Relaxed surfaces of TeSr2LiSb (P63/mmc)

Miller indices refer to the conventional cell with roughly a = 4.7 Å, c = 16.1 Å. A slab's termination, or an adsorbate's site, needn't be the most stable one. Unless it was free, the lattice is the bulk crystal's, which may come from another functional.

A (10-10) slab (6 Li, 6 Sb, 12 Sr and 6 Te atoms), relaxed in r2SCAN+rVV10:
30
Lattice="4.7514 0 0 0 16.1261 0 0 0 31.8593" pbc="T T F"
Li 0 12.095 7.799
Sb 2.376 12.095 9.133
Sr 0 10.005 10.576
Sr 0 14.184 10.576
Te 2.376 8.066 11.802
Te 2.376 16.123 11.802
Li 2.376 12.095 11.874
Sr 0 1.821 13.216
Sr 0 6.242 13.216
Sb 0 12.095 13.27
Sb 2.376 4.032 14.423
Sr 2.376 9.962 14.584
Sr 2.376 14.227 14.584
Li 0 4.032 15.835
Te 0 0 15.93
Te 0 8.063 15.93
Li 0 12.095 16.024
Sr 2.376 1.899 17.275
Sr 2.376 6.164 17.275
Sb 2.376 12.095 17.436
Sb 0 4.032 18.589
Sr 0 9.884 18.643
Sr 0 14.305 18.643
Li 2.376 4.032 19.985
Te 2.376 0.003 20.058
Te 2.376 8.06 20.058
Sr 0 1.942 21.283
Sr 0 6.121 21.283
Sb 2.376 4.032 22.726
Li 0 4.032 24.06

A (11-28) slab (14 Li, 14 Sb, 28 Sr and 14 Te atoms), relaxed in r2SCAN+rVV10:
70
Lattice="8.2297 0 0 0 24.9252 0 0 0 24.8104" pbc="T T F"
Te 8.097 1.577 7.691
Li 8.18 7.634 7.716
Te 0.133 14.04 7.691
Li 0.05 20.097 7.716
Sb 2.555 7.896 7.792
Sb 5.674 20.358 7.792
Sr 1.154 4.574 7.881
Sr 7.076 17.037 7.881
Sr 1.559 11.074 8.072
Sr 6.671 23.536 8.072
Li 4.067 6.015 9.066
Li 4.162 18.477 9.066
Sr 5.555 2.766 9.331
Sr 2.675 15.229 9.331
Sb 6.787 6.032 9.36
Te 4.168 12.271 9.396
Sb 1.442 18.495 9.36
Te 4.062 24.734 9.396
Sr 5.255 9.157 9.457
Sr 2.975 21.62 9.457
Sr 1.317 1.067 10.618
Sr 6.913 13.529 10.618
Sb 2.74 4.192 10.773
Te 8.145 10.463 10.847
Sb 5.489 16.654 10.773
Te 0.085 22.925 10.847
Sr 1.342 7.447 10.924
Sr 6.887 19.91 10.924
Li 8.228 4.322 11.051
Li 0.001 16.784 11.051
Sr 2.796 11.651 12.349
Sr 5.434 24.114 12.349
Li 4.047 2.391 12.405
Sb 6.836 2.391 12.405
Te 4.115 8.622 12.405
Sb 1.394 14.853 12.405
Li 4.183 14.853 12.405
Te 4.115 21.084 12.405
Sr 5.434 5.593 12.461
Sr 2.796 18.055 12.461
Li 8.228 0.459 13.759
Li 0.001 12.922 13.759
Sr 6.887 9.796 13.887
Sr 1.342 22.259 13.887
Sb 2.74 0.59 14.038
Te 0.085 6.781 13.963
Sb 5.489 13.052 14.038
Te 8.145 19.244 13.963
Sr 1.317 3.714 14.192
Sr 6.913 16.177 14.192
Te 4.062 4.972 15.415
Sr 2.975 8.087 15.354
Te 4.168 17.435 15.415
Sr 5.255 20.549 15.354
Sr 5.555 2.015 15.48
Sb 1.442 11.211 15.451
Sr 2.675 14.478 15.48
Sb 6.787 23.674 15.451
Li 4.162 11.229 15.745
Li 4.067 23.691 15.745
Sr 6.671 6.17 16.739
Sr 1.559 18.632 16.739
Sr 1.154 0.207 16.929
Sr 7.076 12.669 16.929
Sb 5.674 9.348 17.019
Sb 2.555 21.811 17.019
Te 8.097 3.204 17.119
Li 0.05 9.61 17.094
Te 0.133 15.667 17.119
Li 8.18 22.072 17.094

A (10-12) slab (6 Li, 6 Sb, 12 Sr and 6 Te atoms), relaxed in r2SCAN+rVV10:
30
Lattice="4.7514 0 0 0 18.1047 0 0 0 26.3955" pbc="T T F"
Li 0 11.443 8.015
Sr 0 17.162 8.368
Sb 2.376 10.172 8.993
Sr 0 7.838 9.206
Te 2.376 5.38 9.422
Te 0 14.263 9.367
Sr 0 3.197 9.908
Sb 2.376 0.59 9.957
Sr 0 11.449 11.147
Li 0 0.093 11.449
Li 2.376 9.018 11.465
Sr 2.376 15.329 11.476
Sr 2.376 5.809 12.698
Sb 0 8.267 12.699
Te 0 3.441 13.198
Te 2.376 12.493 13.198
Sr 2.376 1.073 13.698
Sb 0 16.72 13.697
Li 0 6.789 14.947
Sr 2.376 9.658 14.919
Li 2.376 15.968 14.931
Sr 0 13.538 15.249
Sb 2.376 6.292 16.438
Sr 0 3.685 16.487
Te 2.376 1.502 16.973
Te 0 10.724 17.029
Sr 0 17.149 17.189
Sb 2.376 14.815 17.403
Sr 0 7.825 18.027
Li 0 13.544 18.381

A (10-11) slab (6 Li, 6 Sb, 12 Sr and 6 Te atoms), relaxed in r2SCAN+rVV10 with the first 15 atoms held:
30
Lattice="4.7514 0 0 2.3757 16.6429 0 0 0 30.1549" pbc="T T F"
Sr 2.376 3.605 12.352
Li 4.751 9.684 12.487
Sb 4.751 1.193 13.152
Te 4.751 13.591 13.484
Sb 2.376 9.345 13.816
Li 2.376 0.854 14.481
Sr 4.751 6.933 14.616
Sr 2.376 15.085 15.281
Te 2.376 4.761 15.478
Sr 4.751 11.079 15.674
Sr 4.751 2.588 16.339
Li 2.376 8.667 16.474
Sb 2.376 0.176 17.139
Te 2.376 12.573 17.471
Sb 4.751 8.328 17.803
Sr 4.751 13.105 8.165
Li 2.376 10.257 8.404
Te 2.376 14.721 9.497
Sb 4.751 10.267 9.728
Sr 2.376 7.846 10.852
Te 4.751 5.704 11.372
Sr 4.751 16.095 11.463
Sr 2.376 12.071 11.738
Li 2.376 16.441 18.458
Sr 2.376 6.012 18.6
Sr 4.751 14.072 19.202
Te 4.751 3.78 19.455
Sr 2.376 1.594 20.211
Sb 2.376 15.815 21.096
Li 4.751 15.495 22.392
